Relaxed crystal structures

Bi4Te5S (C2/m), relaxed in r2SCAN+rVV10:
{"group": "C2/m", "cell": {"a": 20.918, "b": 4.323, "c": 7.474, "beta": 96.87}, "sites": [["S", "2a", 0, 0, 0], ["Te", "2d", 0, 0.5, 0.5], ["Bi", "4i", 0.0946, 0, 0.7066], ["Bi", "4i", 0.5879, 0, 0.182], ["Te", "4i", 0.1709, 0, 0.3851], ["Te", "4i", 0.6801, 0, 0.894]]}
